Relaxed crystal structures

Fe4Ge3Si (R3), relaxed in r2SCAN:
{"group": "R3", "cell": {"a": 6.535, "c": 8.006}, "sites": [["Fe", "3a", 0, 0, 0.136], ["Fe", "9b", 0.0784, 0.6491, 0.2948], ["Si", "3a", 0, 0, 0.848], ["Ge", "9b", 0.272, 0.0427, 0.3904]]}

Ge2VN4 (P63/mmc), relaxed in r2SCAN:
{"group": "P6_3/mmc", "cell": {"a": 2.985, "c": 20.365}, "sites": [["V", "2b", 0, 0, 0.25], ["N", "4f", "1/3", "2/3", 0.1943], ["Ge", "4f", "1/3", "2/3", 0.1029], ["N", "4f", "1/3", "2/3", 0.5731]]}

Fe2VGe (Fm-3m), relaxed in PBEsol:
{"group": "Fm-3m", "cell": {"a": 5.664}, "sites": [["Ge", "4a", 0, 0, 0], ["V", "4b", 0.5, 0.5, 0.5], ["Fe", "8c", 0.25, 0.25, 0.25]]}

TiTaFe4Ge2 (P4/mmm), relaxed in r2SCAN:
{"group": "P4/mmm", "cell": {"a": 4.19, "c": 5.762}, "sites": [["Ti", "1a", 0, 0, 0], ["Ta", "1d", 0.5, 0.5, 0.5], ["Ge", "1c", 0.5, 0.5, 0], ["Ge", "1b", 0, 0, 0.5], ["Fe", "4i", 0, 0.5, 0.2489]]}

ThFe2Ge2 (I4/mmm), relaxed in r2SCAN:
{"group": "I4/mmm", "cell": {"a": 4.115, "c": 10.416}, "sites": [["Th", "2a", 0, 0, 0], ["Fe", "4d", 0, 0.5, 0.25], ["Ge", "4e", 0, 0, 0.3742]]}

LaFeGeH (P4/nmm), relaxed in PBEsol:
{"group": "P4/nmm", "origin": 2, "cell": {"a": 4.03, "c": 7.813}, "sites": [["Fe", "2a", 0.75, 0.25, 0], ["H", "2b", 0.75, 0.25, 0.5], ["Ge", "2c", 0.25, 0.25, 0.1592], ["La", "2c", 0.25, 0.25, 0.671]]}

LaFe2Ge2 (I4/mmm), relaxed in r2SCAN:
{"group": "I4/mmm", "cell": {"a": 4.085, "c": 10.987}, "sites": [["La", "2a", 0, 0, 0], ["Fe", "4d", 0, 0.5, 0.25], ["Ge", "4e", 0, 0, 0.3788]]}

La2Fe4Ge3Si (Amm2), relaxed in r2SCAN:
{"group": "Amm2", "cell": {"a": 5.775, "b": 5.773, "c": 10.861}, "sites": [["La", "2a", 0, 0, -0.0012], ["La", "2b", 0.5, 0, 0.5], ["Fe", "8f", 0.2353, 0.2366, 0.2526], ["Si", "2a", 0, 0, 0.385], ["Ge", "2a", 0, 0, 0.6198], ["Ge", "2b", 0.5, 0, 0.8707], ["Ge", "2b", 0.5, 0, 0.1224]]}

LaThFe4Ge3Si (Amm2), relaxed in r2SCAN:
{"group": "Amm2", "cell": {"a": 5.746, "b": 5.928, "c": 10.394}, "sites": [["Th", "2a", 0, 0, -0.0012], ["La", "2b", 0.5, 0, 0.4986], ["Fe", "8f", 0.23, 0.2481, 0.2516], ["Si", "2a", 0, 0, 0.3752], ["Ge", "2a", 0, 0, 0.6169], ["Ge", "2b", 0.5, 0, 0.8675], ["Ge", "2b", 0.5, 0, 0.1333]]}

LaTh3Fe8Ge8 (P4/mmm), relaxed in r2SCAN:
{"group": "P4/mmm", "cell": {"a": 5.744, "c": 10.848}, "sites": [["La", "1a", 0, 0, 0], ["Th", "1c", 0.5, 0.5, 0], ["Th", "2e", 0, 0.5, 0.5], ["Fe", "8r", 0.2524, 0.2524, 0.2515], ["Ge", "2g", 0, 0, 0.3798], ["Ge", "2h", 0.5, 0.5, 0.3825], ["Ge", "4i", 0, 0.5, 0.1195]]}
